Relaxed structures from a DFT study of F on C's site next to a vacancy of Si in SiC (P63mc); 4H polytype, on the hexagonal site of Si and the quasi-cubic site of C

They can include metastable forms, forms that only their symmetry keeps from distorting, and reference structures, such as a clean host or a free molecule. Many lattices were held, and may come from another functional. Learned potentials proposed many of the starting structures, and made any amorphous part.

A supercell with the defect (79 C, 1 F and 79 Si atoms, charge +2, net moment 3 μB), relaxed in HSE06:
159
Lattice="-6.1558 10.6622 0 7.6948 -2.6655 -10.0772 -12.3116 -5.3311 0" pbc="T T T"
Si -4.63 -2.669 -10.067
Si -1.52 -2.675 -10.061
Si -6.178 -0.011 -10.075
Si -3.065 -0.007 -10.055
Si 0.02 -0.012 -10.06
Si -4.617 2.688 -10.074
Si -1.541 2.679 -10.063
C -6.161 -5.322 -8.198
C -3.071 -5.324 -8.194
C -7.699 -2.665 -8.192
C -4.613 -2.661 -8.188
C -1.536 -2.665 -8.181
C 1.536 -2.664 -8.19
C 4.608 -2.662 -8.198
C -9.234 -0.008 -8.196
C -6.163 -0.004 -8.176
C -3.064 -0.006 -8.171
C 0.003 -0.001 -8.181
C 3.077 0.001 -8.191
C -10.772 2.666 -8.166
C -7.685 2.669 -8.194
C -4.614 2.674 -8.176
C -1.538 2.664 -8.183
C 1.538 2.664 -8.188
C -6.154 5.333 -8.188
C -3.077 5.33 -8.19
C -0.003 5.322 -8.195
Si -4.618 -6.182 -7.611
Si 0.002 -3.555 -7.555
Si -6.16 -3.542 -7.568
Si -3.076 -3.549 -7.556
Si -7.696 -0.895 -7.556
Si -4.617 -0.886 -7.554
Si 1.542 -0.891 -7.554
Si 4.61 -0.884 -7.569
Si -9.202 1.758 -7.608
Si -6.148 1.775 -7.559
Si -3.078 1.778 -7.553
Si 0.001 1.776 -7.553
Si 3.077 1.775 -7.559
Si -7.688 4.446 -7.565
Si -4.616 4.447 -7.552
Si -1.545 4.44 -7.557
Si 1.537 4.436 -7.566
Si -3.089 7.105 -7.568
Si -0.033 7.091 -7.611
Si -1.53 -0.892 -7.543
C -7.699 -6.216 -5.674
C -9.235 -3.554 -5.663
C -3.082 -3.56 -5.659
C -6.157 -3.542 -5.68
C -10.774 -0.89 -5.666
C -7.7 -0.886 -5.66
C -4.616 -0.887 -5.66
C -1.539 -0.892 -5.654
C 1.538 -0.889 -5.661
C -12.33 1.77 -5.678
C -9.218 1.768 -5.676
C -6.159 1.777 -5.661
C -3.078 1.778 -5.66
C -0.002 1.776 -5.66
C -7.694 4.442 -5.667
C -4.617 4.444 -5.659
C -1.536 4.447 -5.659
C -10.775 4.462 -5.678
C -6.159 7.107 -5.662
C -3.088 7.104 -5.679
Si -10.776 2.669 -5.516
Si -6.178 -5.32 -5.063
Si -9.219 5.332 -5.05
Si 0.006 5.32 -5.05
Si -1.558 8.012 -5.062
Si -7.698 -2.665 -5.042
Si -4.618 -2.662 -5.039
Si -1.538 -2.667 -5.038
Si -9.239 -0.018 -5.049
Si -6.154 -0.001 -5.04
Si -3.076 0.002 -5.037
Si 0 -0.001 -5.036
Si 3.072 0.003 -5.039
Si -7.678 2.678 -5.05
Si -4.614 2.667 -5.042
Si -1.538 2.666 -5.04
Si 1.538 2.658 -5.042
Si -6.149 5.335 -5.041
Si -3.079 5.334 -5.038
Si -4.62 7.998 -5.04
C -7.699 -2.652 -3.152
C -4.607 -2.656 -3.15
C -12.293 0.039 -3.155
C -9.228 0.01 -3.154
C -6.154 -0.003 -3.15
C -14.037 2.562 -3.23
C -7.695 2.655 -3.154
C -4.617 2.658 -3.152
C -9.256 5.294 -3.155
C -6.158 5.326 -3.15
C -12.312 5.544 -3.231
C -9.24 -5.327 -3.149
C -10.774 -2.662 -3.149
C -3.074 0.006 -3.148
C -0.004 -0.002 -3.147
C -1.536 2.675 -3.15
C -3.083 5.318 -3.149
C -7.706 7.986 -3.149
C -4.635 7.995 -3.15
F -10.538 2.53 -2.982
Si -10.778 -4.444 -2.519
Si -7.716 -4.436 -2.511
Si -12.309 -1.784 -2.516
Si -9.231 -1.792 -2.515
Si -6.152 -1.779 -2.518
Si -3.076 -1.769 -2.519
Si -13.86 0.882 -2.505
Si -7.675 0.878 -2.506
Si -4.613 0.885 -2.52
Si -1.536 0.892 -2.52
Si -3.081 3.549 -2.519
Si -15.409 3.569 -2.513
Si -6.13 3.557 -2.515
Si -10.767 6.231 -2.505
Si -7.683 6.221 -2.514
Si -4.615 6.221 -2.521
Si -6.165 8.884 -2.519
Si -10.753 0.733 -2.443
Si -9.079 3.616 -2.441
C -10.772 -4.441 -0.619
C -12.309 -1.771 -0.625
C -9.23 -1.774 -0.623
C -6.153 -1.778 -0.624
C -13.851 0.884 -0.621
C -10.764 0.886 -0.618
C -7.69 0.887 -0.619
C -4.617 0.889 -0.626
C -1.536 0.891 -0.621
C -15.394 3.556 -0.623
C -9.225 3.55 -0.616
C -6.153 3.552 -0.623
C -3.079 3.553 -0.626
C -13.851 6.223 -0.624
C -10.766 6.221 -0.621
C -7.696 6.214 -0.624
C -4.618 6.217 -0.627
C -9.232 8.887 -0.625
C -6.158 8.885 -0.62
C -12.307 3.553 -0.398
Si -10.769 -2.663 -0.008
Si -7.69 -2.665 -0.001
Si -6.149 -0.005 0
Si -3.081 0.001 -0.013
Si -0.001 0 -0.012
Si -4.614 2.662 -0.002
Si -1.544 2.668 -0.012
Si -15.385 5.331 -0.008
Si -6.154 5.329 0
Si -3.085 5.327 -0.004
Si -10.771 8 -0.002
Si -7.699 7.994 -0.011
Si -4.62 7.991 -0.012

A supercell with the defect (79 C, 1 F and 79 Si atoms, charge +2, net moment 1 μB), relaxed in HSE06:
159
Lattice="-6.1558 10.6622 0 7.6948 -2.6655 -10.0772 -12.3116 -5.3311 0" pbc="T T T"
Si -4.63 -2.669 -10.066
Si -1.52 -2.676 -10.061
Si 1.547 -2.671 -10.076
Si -6.18 -0.01 -10.075
Si -3.07 -0.008 -10.062
Si 0.02 -0.012 -10.06
Si -1.542 2.677 -10.064
C -6.161 -5.322 -8.199
C -3.071 -5.324 -8.194
C -7.7 -2.665 -8.191
C -4.612 -2.662 -8.187
C -1.536 -2.665 -8.181
C 1.538 -2.664 -8.189
C 4.608 -2.661 -8.198
C -9.235 -0.008 -8.194
C -6.164 -0.004 -8.176
C -3.067 -0.004 -8.176
C 0.002 0 -8.182
C 3.076 0.001 -8.192
C -10.772 2.666 -8.167
C -7.686 2.669 -8.193
C -4.615 2.672 -8.18
C -1.538 2.663 -8.184
C 1.538 2.665 -8.189
C -6.154 5.333 -8.188
C -3.077 5.331 -8.189
C -0.003 5.323 -8.194
Si -4.618 -6.183 -7.611
Si 0.003 -3.555 -7.555
Si -6.16 -3.542 -7.567
Si -3.076 -3.549 -7.556
Si -7.697 -0.895 -7.555
Si -4.619 -0.886 -7.555
Si 1.541 -0.89 -7.555
Si 4.609 -0.883 -7.571
Si -9.202 1.758 -7.608
Si -6.149 1.774 -7.56
Si -3.079 1.778 -7.555
Si 0.001 1.776 -7.554
Si 3.076 1.776 -7.559
Si -7.688 4.446 -7.565
Si -4.616 4.447 -7.553
Si -1.545 4.44 -7.557
Si 1.537 4.436 -7.565
Si -3.086 7.106 -7.564
Si -0.033 7.092 -7.61
Si -1.532 -0.891 -7.546
C -7.7 -6.214 -5.677
C -9.236 -3.553 -5.663
C -3.081 -3.561 -5.659
C -6.157 -3.544 -5.68
C -10.774 -0.889 -5.666
C -7.7 -0.886 -5.659
C -4.616 -0.888 -5.661
C -1.54 -0.892 -5.656
C 1.537 -0.888 -5.661
C -12.328 1.772 -5.676
C -9.216 1.768 -5.675
C -6.157 1.777 -5.661
C -3.077 1.778 -5.661
C -0.002 1.777 -5.661
C -7.693 4.443 -5.666
C -4.614 4.446 -5.659
C -1.536 4.448 -5.659
C -10.775 4.462 -5.678
C -6.157 7.108 -5.661
C -3.081 7.109 -5.671
Si -10.774 2.669 -5.512
Si -6.179 -5.322 -5.063
Si -9.219 5.332 -5.051
Si -1.55 8.021 -5.055
Si -7.697 -2.666 -5.042
Si -4.619 -2.665 -5.039
Si -1.538 -2.667 -5.039
Si -9.238 -0.018 -5.049
Si -6.154 -0.001 -5.04
Si -3.076 0.001 -5.038
Si -0.001 -0.001 -5.037
Si 3.07 0.005 -5.04
Si -7.676 2.678 -5.05
Si -4.612 2.668 -5.042
Si -1.538 2.667 -5.041
Si 1.537 2.659 -5.042
Si -6.147 5.337 -5.041
Si -3.075 5.337 -5.036
Si 0.006 5.321 -5.049
Si -4.618 8.001 -5.038
C -7.698 -2.654 -3.153
C -4.611 -2.666 -3.15
C -12.292 0.041 -3.154
C -9.226 0.009 -3.154
C -6.152 -0.003 -3.15
C -14.007 2.591 -3.209
C -7.692 2.654 -3.154
C -4.614 2.662 -3.153
C -1.536 2.676 -3.15
C -9.256 5.292 -3.156
C -12.321 5.519 -3.229
C -9.245 -5.324 -3.149
C -10.775 -2.661 -3.149
C -3.076 0.003 -3.149
C -0.006 -0.001 -3.147
C -6.155 5.327 -3.15
C -3.075 5.328 -3.148
C -7.705 7.986 -3.149
C -4.63 7.998 -3.148
F -10.53 2.523 -2.988
Si -10.781 -4.442 -2.519
Si -7.718 -4.439 -2.513
Si -12.309 -1.782 -2.516
Si -9.23 -1.792 -2.516
Si -6.152 -1.781 -2.518
Si -3.077 -1.773 -2.519
Si -13.85 0.893 -2.498
Si -7.674 0.877 -2.506
Si -4.612 0.886 -2.52
Si -1.537 0.892 -2.521
Si -15.407 3.576 -2.507
Si -6.129 3.558 -2.515
Si -3.077 3.554 -2.519
Si -10.772 6.22 -2.505
Si -7.683 6.22 -2.514
Si -4.613 6.224 -2.52
Si -6.164 8.885 -2.519
Si -10.75 0.733 -2.444
Si -9.078 3.614 -2.443
C -10.773 -4.44 -0.619
C -12.309 -1.771 -0.625
C -9.23 -1.775 -0.624
C -6.153 -1.779 -0.623
C -13.852 0.884 -0.617
C -10.764 0.885 -0.619
C -7.69 0.886 -0.618
C -4.617 0.889 -0.626
C -1.537 0.891 -0.621
C -9.226 3.549 -0.618
C -15.397 3.557 -0.62
C -6.154 3.552 -0.624
C -3.08 3.554 -0.626
C -13.853 6.223 -0.625
C -10.769 6.218 -0.621
C -7.697 6.214 -0.624
C -4.619 6.218 -0.626
C -9.233 8.885 -0.625
C -6.16 8.885 -0.62
C -12.316 3.547 -0.418
Si -10.77 -2.663 -0.008
Si -7.69 -2.666 -0.001
Si -3.082 0 -0.013
Si -0.002 0 -0.012
Si -4.615 2.662 -0.002
Si -1.544 2.669 -0.013
Si -15.387 5.332 -0.007
Si -12.316 5.349 -0.002
Si -6.155 5.329 0
Si -3.086 5.327 -0.002
Si -10.772 7.999 -0.002
Si -7.7 7.994 -0.01
Si -4.622 7.991 -0.01
